Relaxed structures from a DFT study of an N vacancy near the interface of SiO2 on Si3N4

They can include metastable forms and reference structures, such as a clean host or a free molecule. Learned potentials proposed many of the starting structures, and made any amorphous part.

A periodic cell (H11N80O75Si97, charge +4, net moment 1 μB), relaxed in r2SCAN:
263
Lattice="11.3 0 0 0 11.3 0 0.0291 0.0511 25.4063" pbc="T T T"
O 8.432 8.88 0.002
O 6.308 10.166 0.006
Si 6.883 8.638 0.173
Si 3.205 9.699 0.221
O 9.015 5.917 0.345
N 1.817 6.52 0.332
O 10.523 10.637 0.324
N 10.728 7.918 0.428
Si 9.688 2.323 0.688
N 4.19 8.373 0.731
O 5.008 5.965 0.771
N 1.694 9.302 0.878
O 11.12 3.038 0.993
Si 6.142 4.835 1.034
N 3.827 11.147 1.033
Si 1.171 2.087 1.078
Si 5.59 11.011 1.117
N 8.336 3.144 1.271
Si 3.492 3.887 1.31
Si 10.012 6.655 1.37
N 6.322 1.095 1.571
O 2.596 2.576 1.688
N 5.105 3.555 1.687
N 6.611 8.023 1.806
N 9.323 0.935 1.885
Si 10.654 11.171 1.871
N 11.238 5.594 2.003
Si 1.562 6.197 1.956
Si 7.834 1.653 2.062
N 0.699 0.947 2.258
N 2.747 5.027 2.335
Si 4.997 8.39 2.273
N 7.109 5.314 2.401
Si 1.324 9.232 2.572
N 5.146 10.116 2.58
Si 5.567 2.23 2.666
Si 8.072 3.949 2.772
Si 3.75 11.145 2.822
Si 7.366 6.95 2.907
N 9.122 7.118 2.862
N 11.022 9.832 2.861
H 10.31 9.116 2.975
N 1.526 7.604 3.131
N 7.101 2.593 3.389
Si 11.017 4.667 3.419
H 3.349 7.482 3.549
N 2.474 10.229 3.496
N 4.345 1.314 3.571
N 9.545 3.882 3.692
N 4.344 7.64 3.686
Si 0.727 1.776 3.848
N 0.919 3.493 3.756
Si 2.413 4.33 3.838
H 9.724 1.579 4.333
Si 9.632 6.721 4.474
N 6.719 7.341 4.546
N 10.622 1.304 4.704
N 11.154 6.049 4.653
N 2.421 5.728 4.78
Si 1.324 6.962 4.789
N 1.997 1.188 4.906
N 3.489 3.581 4.948
Si 3.563 1.928 5.015
Si 1.974 10.769 5.048
H 7.527 2.486 5.076
N 8.458 5.523 5.14
Si 5.138 7.29 5.169
Si 9.141 4.012 5.413
N 0.488 10.116 5.575
H 5.804 10.728 5.632
N 9.129 7.838 5.657
N 8.205 2.663 5.84
Si 7.724 6.829 5.833
Si 10.611 0.146 5.9
Si 3.325 4.996 5.963
N 4.842 5.734 6.102
N 9.135 10.71 6.342
H 10.913 5.019 6.398
N 1.824 7.685 6.373
N 3.118 10.439 6.37
N 4.386 1.552 6.517
N 10.306 4.242 6.638
N 4.939 8.399 6.612
Si 4.766 11.135 6.571
Si 9.186 9.011 6.791
Si 3.231 8.547 7.143
Si 0.509 9.912 7.287
Si 7.644 2.432 7.402
N 2.292 5.024 7.368
Si 5.879 5.287 7.414
N 6.999 6.629 7.355
N 0.094 0.306 7.458
N 6.255 3.546 7.523
N 7.629 9.224 7.629
Si 8.13 10.883 7.734
N 6.933 0.829 7.76
Si 1.823 6.61 7.827
Si 6.284 8.179 7.834
N 10.573 8.879 7.831
Si 4.888 2.542 7.882
Si 2.841 11.16 8.12
Si 10.444 3.583 8.17
N 9.149 2.455 8.324
N 0.771 2.888 8.25
N 1.976 9.651 8.32
N 4.553 10.902 8.311
N 3.205 7.387 8.464
Si 0.895 1.238 8.582
Si 2.061 3.919 8.626
N 3.497 3.055 8.814
N 0.469 6.633 8.932
N 5.141 5.421 8.956
Si 5.86 0.36 9.105
N 8.974 11.078 9.217
Si 11.216 8.224 9.251
Si 4.417 6.865 9.516
N 5.632 8.12 9.467
N 1.323 9.239 9.521
Si 9.506 1.375 9.588
N 5.446 1.903 9.586
N 10.332 4.453 9.656
H 5.8 5.09 9.659
N 11.224 1.116 10.052
H 9.438 4.429 10.126
N 1.802 4.676 10.167
N 6.501 10.629 10.249
Si 4.239 2.762 10.298
Si 0.255 5.476 10.257
Si 8.082 11.129 10.679
Si 5.879 9.12 10.842
N 8.475 1.561 10.93
N 10.8 8.524 10.884
N 3.971 6.397 11.098
H 8.75 6.848 11.132
Si 1.157 9.075 11.247
Si 2.971 5.003 11.375
Si 0.095 0.572 11.6
N 3.82 3.479 11.722
N 11.163 6.091 11.848
Si 9.931 7.364 11.839
O 7.076 8.742 11.904
N 4.48 9.137 11.898
N 1.061 10.603 12.092
N 2.023 7.923 12.231
Si 3.792 7.597 12.324
N 8.67 10.78 12.267
Si 8.887 1.21 12.545
N 10.574 1.517 12.721
O 2.244 5.336 12.779
Si 1.158 6.542 12.903
O 5.643 4.691 13.009
Si 7.422 9.899 13.042
N 6.08 11.04 13.027
Si 4.615 10.204 13.314
Si 4.554 3.54 13.394
N 9.6 8.068 13.356
O 3.268 11.121 13.41
H 10.284 8.772 13.617
O 7.885 1.721 13.688
O 5.283 2.159 13.665
Si 1.743 10.674 13.728
N 4.629 7.024 13.773
O 7.438 6.733 13.905
Si 6.412 1.096 14.027
Si 6.005 5.949 13.979
O 1.173 2.982 14.147
Si 0.065 1.823 14.211
O 0.847 0.435 14.5
O 0.856 6.85 14.463
O 1.596 9.325 14.544
O 3.531 3.752 14.64
Si 8.397 7.896 14.578
N 7.543 9.401 14.673
N 4.811 9.524 14.896
O 10.236 2.149 15.267
Si 4.488 7.894 15.275
Si 2.177 3.235 15.434
O 6.171 5.145 15.377
Si 1.526 7.976 15.448
O 6.352 0.47 15.514
Si 6.25 10.131 15.69
O 3.029 7.579 15.865
O 9.097 7.731 16.007
O 2.352 1.791 16.195
O 5.633 7.399 16.327
O 1.441 4.298 16.435
O 10.449 5.729 16.847
Si 6.297 5.96 16.776
O 0.757 8.25 16.817
Si 10.202 1.937 16.878
O 8.699 1.493 17.166
O 0.053 0.885 17.258
Si 9.276 6.75 17.29
O 6.099 9.905 17.282
Si 1.66 0.839 17.387
Si 0.16 4.614 17.441
O 7.785 6.09 17.389
O 1.96 10.524 17.451
O 10.555 3.3 17.629
O 5.392 5.139 17.782
Si 1.189 9.215 18.08
O 4.622 2.77 18.357
Si 7.906 1.772 18.543
O 7.215 3.236 18.527
O 6.775 0.678 18.71
O 2.221 1.555 18.721
Si 5.742 3.884 18.735
O 9.668 7.474 18.691
O 11.077 9.678 18.721
Si 5.779 10.741 18.656
O 4.321 0.128 18.773
O 0.602 5.086 18.902
Si 3.787 1.62 19.139
O 2.068 8.333 19.14
Si 9.961 8.836 19.548
O 8.991 1.52 19.703
O 8.542 9.578 19.745
O 6.001 9.813 19.965
O 5.708 4.562 20.192
O 3.832 6.539 20.206
Si 0.731 4.955 20.509
Si 2.494 7.44 20.451
O 3.899 2.087 20.679
O 1.822 3.784 20.747
Si 7.364 9.838 20.846
O 1.308 6.423 20.942
Si 4.825 5.582 21.082
O 10.586 8.754 21.057
Si 8.932 0.999 21.232
O 10.642 4.531 21.29
Si 3.127 3.226 21.523
O 7.647 11.316 21.496
O 10.222 0.086 21.574
O 2.862 8.466 21.672
O 8.933 2.404 22.047
O 3.971 4.535 21.99
O 5.802 6.502 21.968
O 7.301 8.696 21.998
Si 10.819 9.99 22.107
O 1.1 10.298 22.338
Si 10.036 3.529 22.447
O 2.667 2.452 22.848
Si 6.842 7.377 22.819
Si 2.169 9.232 22.893
O 11.273 2.647 22.994
O 8.127 6.48 23.25
O 10.12 9.511 23.491
Si 1.388 2.925 23.672
O 9.36 4.3 23.718
O 1.412 4.612 23.767
O 1.278 8.185 23.774
O 3.663 6.55 23.955
O 3.211 9.864 24.006
Si 8.359 5.36 24.402
N 6.14 7.772 24.354
Si 2.518 5.518 24.543
H 9.632 1.821 24.75
O 1.486 1.888 24.936
O 6.933 4.783 24.99
Si 4.716 7.153 25.051
Si 9.969 9.321 25.071
O 3.353 4.277 25.176
Si 1.07 8.019 25.353

A periodic cell (H11N80O75Si97, charge -2, net moment 1 μB), relaxed in r2SCAN:
263
Lattice="11.3 0 0 0 11.3 0 0.0291 0.0511 25.4063" pbc="T T T"
O 6.373 10.164 0.048
Si 6.916 8.631 0.173
Si 3.268 9.765 0.232
O 9.055 5.935 0.339
N 1.846 6.5 0.308
O 10.499 10.622 0.344
N 10.773 7.897 0.4
Si 9.705 2.288 0.728
N 4.235 8.397 0.738
O 5.029 5.946 0.752
N 1.724 9.311 0.808
O 11.15 3.009 0.936
N 3.857 11.188 0.979
Si 1.195 2.052 1.092
Si 6.169 4.837 1.074
Si 5.591 10.947 1.196
N 8.37 3.136 1.285
Si 3.526 3.858 1.305
Si 10.065 6.65 1.391
N 6.351 1.074 1.556
O 2.616 2.562 1.661
N 5.14 3.545 1.682
N 6.687 7.985 1.753
N 9.335 0.921 1.902
Si 1.588 6.174 1.94
Si 10.669 11.159 1.91
N 11.269 5.553 1.973
Si 7.837 1.638 2.083
N 0.693 0.944 2.261
N 2.774 4.998 2.306
Si 5.092 8.439 2.308
N 7.164 5.318 2.404
Si 1.378 9.231 2.525
Si 5.582 2.189 2.667
N 5.274 10.088 2.699
Si 8.101 3.938 2.801
N 11.058 9.795 2.845
Si 3.832 11.068 2.783
Si 7.455 6.97 2.914
N 9.208 7.153 2.852
N 1.56 7.588 3.032
H 10.35 9.076 2.956
N 7.117 2.59 3.387
Si 11.042 4.683 3.446
H 3.679 6.912 3.37
N 2.465 10.245 3.396
N 4.364 1.306 3.531
N 4.482 7.476 3.589
N 0.946 3.494 3.721
N 9.559 3.911 3.718
Si 2.452 4.296 3.842
Si 0.774 1.771 3.885
H 9.769 1.689 4.474
Si 9.717 6.804 4.516
N 6.884 7.41 4.508
N 11.231 6.079 4.605
N 2.505 5.731 4.703
Si 1.422 6.982 4.709
N 10.679 1.36 4.752
N 2.069 1.174 4.855
Si 3.63 1.883 5.043
N 3.488 3.551 4.977
Si 2.065 10.746 5.025
N 8.543 5.645 5.131
Si 5.305 7.188 5.087
H 7.497 2.562 5.204
H 5.837 10.868 5.336
Si 9.138 4.112 5.453
N 9.292 7.927 5.728
N 0.588 10.293 5.7
N 8.184 2.802 5.923
Si 3.396 5.035 5.941
Si 7.831 6.949 5.917
N 4.967 5.658 5.965
N 3.327 10.219 6.038
Si 10.759 0.306 6.062
N 1.915 7.774 6.194
H 10.968 5.053 6.41
N 5.08 8.3 6.383
N 9.286 10.841 6.426
Si 4.838 11.014 6.406
N 4.445 1.45 6.503
N 10.317 4.311 6.636
Si 3.424 8.619 6.752
Si 9.401 9.138 6.877
N 2.313 5.238 7.299
Si 5.932 5.36 7.408
N 7.035 6.695 7.354
Si 7.632 2.537 7.518
Si 0.801 10.229 7.451
N 0.242 0.582 7.58
N 6.211 3.572 7.64
N 7.803 9.3 7.649
Si 1.88 6.85 7.735
N 7.052 0.931 7.823
Si 6.188 8.642 7.795
Si 8.246 10.99 7.786
Si 4.829 2.497 7.897
N 10.81 9.12 7.912
N 5.281 10.296 7.893
Si 10.414 3.724 8.213
N 0.726 3.094 8.263
N 3.229 7.755 8.296
N 9.11 2.628 8.453
Si 2.066 4.082 8.518
N 3.465 3.206 8.658
N 4.971 5.574 8.784
Si 5.872 0.189 8.941
Si 0.798 1.507 8.885
N 0.621 6.862 8.938
Si 2.451 10.49 9.137
N 8.992 11.189 9.316
N 5.014 1.547 9.375
Si 4.38 7.028 9.405
Si 0.081 8.447 9.351
N 10.264 4.796 9.547
H 5.191 4.901 9.503
N 5.651 8.172 9.471
N 2.31 0.932 9.577
Si 9.423 1.522 9.747
Si 3.538 2.145 10.041
N 1.405 9.429 9.965
H 9.463 4.634 10.139
N 1.772 4.774 10.076
N 11.042 1.456 10.223
Si 0.291 5.641 10.179
N 6.463 10.644 10.296
Si 8.016 11.189 10.721
Si 5.819 9.146 10.849
N 10.665 8.491 10.908
N 8.29 1.616 11.028
N 3.866 6.458 10.976
Si 2.978 4.928 11.245
H 8.663 6.694 11.202
N 3.672 3.307 11.503
Si 0.895 9.173 11.557
Si 0.524 1.2 11.787
N 11.154 6.085 11.836
Si 9.856 7.294 11.814
N 4.384 9.132 11.909
O 6.957 8.715 11.967
Si 3.66 7.596 12.256
N 8.539 10.793 12.326
N 1.929 7.936 12.383
N 0.654 10.604 12.377
Si 8.8 1.218 12.61
O 2.269 5.311 12.686
N 10.396 1.65 12.842
O 5.427 4.615 12.931
Si 1.145 6.48 12.901
Si 7.297 9.914 13.039
N 5.921 10.997 13.088
Si 4.323 3.401 13.167
N 9.505 7.992 13.348
Si 4.443 10.171 13.327
H 10.078 8.819 13.502
O 3.088 11.032 13.534
O 5.117 2.107 13.661
N 4.539 6.981 13.729
O 7.736 1.682 13.767
Si 1.499 10.71 13.821
Si 5.851 5.852 13.893
O 7.308 6.645 13.907
Si 6.262 1.074 14.031
Si 11.23 1.874 14.252
O 0.945 3.126 14.349
O 3.405 3.679 14.549
O 0.809 6.737 14.493
Si 8.273 7.842 14.515
O 0.761 0.534 14.722
O 1.388 9.362 14.723
N 7.442 9.356 14.676
N 4.705 9.469 14.925
Si 4.405 7.832 15.221
O 6.045 5.062 15.32
O 10.135 2.179 15.396
Si 1.439 7.924 15.427
O 6.204 0.439 15.545
Si 2.11 3.254 15.451
Si 6.149 10.091 15.654
O 2.953 7.533 15.845
O 8.976 7.657 15.972
O 2.331 1.832 16.281
O 5.53 7.327 16.319
O 1.468 4.315 16.573
Si 6.207 5.89 16.693
O 10.367 5.667 16.878
O 0.733 8.113 16.877
Si 10.18 1.926 16.958
Si 9.174 6.693 17.243
O 8.691 1.429 17.27
O 6.075 9.865 17.285
Si 1.621 0.814 17.378
O 11.313 0.869 17.387
O 7.693 6 17.353
Si 0.13 4.602 17.481
O 1.913 10.486 17.461
O 5.335 5.068 17.746
O 10.552 3.275 17.755
Si 1.164 9.153 18.055
O 4.601 2.705 18.363
Si 7.87 1.73 18.6
O 7.179 3.193 18.552
Si 5.765 10.684 18.648
Si 5.703 3.842 18.71
O 9.545 7.445 18.661
O 11.049 9.61 18.71
O 4.306 0.065 18.801
O 6.743 0.636 18.788
O 2.198 1.464 18.762
O 0.526 5.143 18.948
Si 3.76 1.557 19.14
O 2.05 8.318 19.169
Si 9.917 8.786 19.516
O 8.53 9.585 19.738
O 8.936 1.528 19.787
O 5.993 9.77 19.98
O 5.685 4.537 20.166
O 3.824 6.507 20.191
Si 0.717 4.949 20.533
Si 2.497 7.422 20.46
O 3.888 2.058 20.676
O 1.819 3.773 20.72
Si 7.36 9.801 20.853
O 1.323 6.402 20.988
O 10.542 8.701 21.035
Si 4.823 5.56 21.07
Si 8.936 0.955 21.29
O 10.641 4.502 21.328
Si 3.113 3.204 21.508
O 7.653 11.263 21.547
O 10.238 11.338 21.558
O 2.918 8.431 21.669
O 5.815 6.472 21.942
O 3.969 4.508 21.97
O 7.324 8.635 21.972
O 8.959 2.346 22.129
Si 10.848 9.933 22.081
O 1.138 10.227 22.251
Si 10.054 3.497 22.502
O 2.665 2.427 22.828
Si 6.842 7.34 22.838
Si 2.215 9.201 22.895
O 11.309 2.631 23.01
O 8.125 6.426 23.236
O 10.202 9.502 23.489
Si 1.422 2.912 23.708
O 9.377 4.29 23.74
O 1.458 4.598 23.749
O 1.309 8.15 23.741
O 3.705 6.537 23.954
O 3.245 9.85 23.978
N 6.145 7.773 24.335
Si 8.376 5.352 24.441
Si 2.563 5.505 24.551
H 9.619 1.796 24.784
O 1.521 1.857 24.935
O 6.956 4.775 25.008
Si 4.731 7.175 25.084
Si 10.006 9.297 25.076
O 3.385 4.243 25.155
Si 1.123 8.017 25.341
O 8.487 8.87 25.259

A periodic cell (H11N80O75Si97, charge -4, net moment 1 μB), relaxed in r2SCAN:
263
Lattice="11.3 0 0 0 11.3 0 0.0291 0.0511 25.4063" pbc="T T T"
O 6.337 10.145 0.094
O 9.016 5.918 0.338
N 1.811 6.492 0.348
Si 6.876 8.618 0.258
Si 3.229 9.728 0.283
O 10.48 10.622 0.288
N 10.723 7.869 0.394
Si 9.642 2.288 0.696
O 5.006 5.921 0.762
N 4.194 8.374 0.811
N 1.671 9.28 0.816
O 11.094 3.001 0.887
N 3.809 11.169 0.986
Si 1.146 2.051 1.055
Si 6.142 4.804 1.07
Si 5.534 10.937 1.222
N 8.311 3.134 1.269
Si 3.479 3.859 1.327
Si 10.012 6.632 1.411
N 6.29 1.072 1.542
O 2.564 2.556 1.623
N 5.096 3.527 1.677
N 9.27 0.9 1.824
N 6.629 7.968 1.832
Si 10.62 11.154 1.865
N 11.228 5.541 1.977
Si 1.551 6.172 1.993
Si 7.781 1.633 2.054
N 0.647 0.929 2.199
N 2.731 4.986 2.339
N 7.129 5.286 2.393
Si 5.043 8.437 2.406
Si 1.307 9.205 2.539
Si 5.528 2.175 2.675
N 5.227 10.098 2.727
Si 8.071 3.918 2.82
N 10.977 9.773 2.772
Si 3.771 11.061 2.8
N 9.141 7.127 2.857
Si 7.378 6.915 2.982
H 10.261 9.098 3.008
N 1.512 7.574 3.096
N 2.39 10.242 3.348
N 7.077 2.565 3.376
Si 11.016 4.638 3.44
N 4.299 1.3 3.519
H 3.464 7.217 3.532
N 0.919 3.454 3.708
N 9.563 3.801 3.678
N 4.414 7.506 3.697
Si 0.727 1.731 3.848
Si 2.415 4.284 3.881
H 9.71 1.707 4.317
Si 9.656 6.715 4.502
N 10.57 1.26 4.583
N 11.183 6.024 4.602
N 6.776 7.283 4.582
N 1.992 1.136 4.839
N 2.45 5.699 4.77
Si 1.365 6.953 4.828
N 3.447 3.513 4.984
N 8.486 5.504 4.994
Si 2.014 10.696 5.009
Si 3.564 1.843 5.058
H 7.464 2.505 5.201
Si 5.195 7.157 5.232
Si 9.133 4.02 5.442
H 5.861 10.825 5.365
N 0.466 10.176 5.511
N 9.186 7.749 5.739
Si 10.579 0.161 5.855
N 8.171 2.72 5.905
Si 7.76 6.714 5.928
N 3.326 10.188 5.913
Si 3.326 4.962 6.019
N 4.88 5.609 6.093
N 1.831 7.705 6.335
N 9.138 10.648 6.274
H 10.93 5.015 6.432
Si 4.788 10.982 6.366
N 4.418 1.408 6.471
N 4.995 8.261 6.538
N 10.273 4.28 6.655
Si 9.232 8.973 6.854
Si 3.314 8.697 7.081
N 2.225 5.058 7.346
Si 0.526 10.082 7.271
N 11.267 0.477 7.371
N 7.15 6.328 7.385
Si 7.615 2.463 7.506
Si 5.914 5.202 7.498
N 6.166 3.432 7.637
N 7.697 9.203 7.659
Si 8.212 10.891 7.716
N 7.071 0.856 7.789
Si 1.859 6.677 7.811
Si 4.769 2.401 7.935
Si 6.038 8.749 7.863
N 10.627 8.977 7.871
N 5.248 10.323 7.892
Si 10.426 3.635 8.223
N 0.715 2.966 8.262
N 9.114 2.548 8.406
N 3.247 7.396 8.391
Si 0.79 1.286 8.595
Si 2.052 3.947 8.639
Si 2.329 10.141 8.593
N 3.398 3.017 8.727
Si 5.916 0.155 8.928
N 2.329 0.559 8.886
N 5.066 5.407 8.957
N 0.53 6.754 8.954
N 8.998 11.087 9.229
N 4.989 1.423 9.349
Si 0.038 8.365 9.299
Si 4.407 6.864 9.5
N 5.602 8.139 9.506
Si 9.502 1.402 9.633
N 10.316 4.605 9.638
H 5.246 4.703 9.66
N 1.439 9.285 9.798
Si 3.336 1.643 9.921
N 11.138 1.21 10.047
H 9.382 4.754 9.993
N 1.793 4.725 10.184
Si 0.296 5.565 10.236
N 6.517 10.586 10.279
Si 8.082 11.127 10.668
N 8.408 1.548 10.944
N 10.696 8.554 10.893
Si 5.841 9.117 10.872
N 3.897 6.452 11.102
H 8.669 6.806 11.218
Si 2.996 4.914 11.43
Si 0.996 9.201 11.414
Si 0.664 1.145 11.568
N 3.796 3.538 11.842
Si 9.887 7.377 11.813
N 11.134 6.139 11.859
O 6.981 8.732 12.018
N 4.431 9.168 11.957
N 0.856 10.679 12.219
Si 3.694 7.626 12.307
N 8.635 10.772 12.286
N 1.951 8.019 12.396
Si 8.947 1.203 12.516
N 10.563 1.674 12.701
O 2.205 5.428 12.81
Si 1.114 6.591 12.92
Si 7.361 9.97 13.03
O 5.783 4.687 13.106
N 6.007 11.086 13.096
Si 4.528 3.587 13.307
Si 4.532 10.248 13.33
N 9.6 8.099 13.36
H 10.132 8.963 13.425
O 3.178 11.099 13.561
O 7.909 1.682 13.699
Si 1.59 10.765 13.734
N 4.629 7.047 13.816
O 5.291 2.263 13.856
Si 6.404 1.167 14.032
Si 5.998 5.976 14.006
O 7.446 6.767 14.034
Si 0.052 1.95 14.135
O 1.121 3.156 14.253
O 0.772 6.868 14.52
O 0.848 0.604 14.609
Si 8.406 7.979 14.561
O 3.583 3.856 14.736
O 1.371 9.471 14.69
N 7.548 9.467 14.689
N 4.801 9.566 14.946
O 10.254 2.267 15.29
Si 4.45 7.939 15.269
Si 2.219 3.35 15.423
Si 1.442 8.047 15.412
O 6.155 5.236 15.472
O 6.371 0.523 15.553
Si 6.252 10.188 15.648
O 2.961 7.692 15.838
O 9.097 7.824 16.034
O 2.388 1.907 16.258
O 1.473 4.378 16.526
O 5.501 7.467 16.461
Si 6.253 6.071 16.822
Si 10.241 2.007 16.853
O 10.385 5.75 16.874
O 0.745 8.239 16.876
O 8.744 1.541 17.2
O 0.065 0.95 17.317
Si 1.677 0.902 17.343
Si 9.252 6.826 17.278
O 6.171 9.957 17.286
Si 0.153 4.669 17.436
O 7.746 6.225 17.465
O 1.965 10.574 17.473
O 10.569 3.344 17.688
O 5.435 5.205 17.889
Si 1.202 9.25 18.059
O 4.688 2.8 18.384
Si 7.962 1.8 18.567
O 7.273 3.271 18.614
Si 5.836 10.776 18.631
O 2.254 1.556 18.731
O 9.684 7.518 18.706
O 4.376 0.162 18.785
O 6.819 0.725 18.772
Si 5.793 3.923 18.774
O 11.105 9.727 18.754
O 0.551 5.18 18.915
Si 3.814 1.648 19.121
O 2.08 8.383 19.164
Si 9.994 8.866 19.555
O 9.043 1.509 19.733
O 8.576 9.607 19.791
O 6.037 9.853 19.965
O 3.833 6.55 20.198
O 5.733 4.563 20.259
Si 0.718 4.998 20.5
Si 2.503 7.471 20.452
O 3.903 2.128 20.668
O 1.814 3.82 20.703
Si 7.379 9.849 20.872
O 1.322 6.45 20.955
Si 4.824 5.608 21.099
O 10.619 8.754 21.062
Si 8.974 0.995 21.26
O 10.636 4.564 21.289
Si 3.103 3.256 21.501
O 7.677 11.326 21.532
O 10.256 0.077 21.613
O 2.89 8.469 21.68
O 8.954 2.413 22.05
O 3.942 4.564 21.98
O 5.78 6.549 21.974
O 7.281 8.705 22.013
Si 10.851 9.967 22.145
O 1.132 10.266 22.366
Si 10.04 3.559 22.461
O 2.642 2.466 22.805
Si 6.808 7.401 22.886
Si 2.197 9.186 22.945
O 11.291 2.687 22.965
O 8.093 6.476 23.249
O 10.127 9.47 23.489
Si 1.397 2.948 23.689
O 9.339 4.337 23.688
O 1.438 4.631 23.74
O 1.275 8.117 23.748
O 3.673 6.558 23.991
O 3.246 9.794 24.023
Si 8.334 5.371 24.434
N 6.113 7.783 24.392
Si 2.533 5.521 24.584
H 9.547 1.837 24.733
O 1.479 1.872 24.891
O 6.917 4.772 24.981
Si 4.697 7.177 25.139
Si 9.962 9.278 25.09
O 3.344 4.25 25.171
O 8.445 8.863 25.325
Si 1.076 7.992 25.356
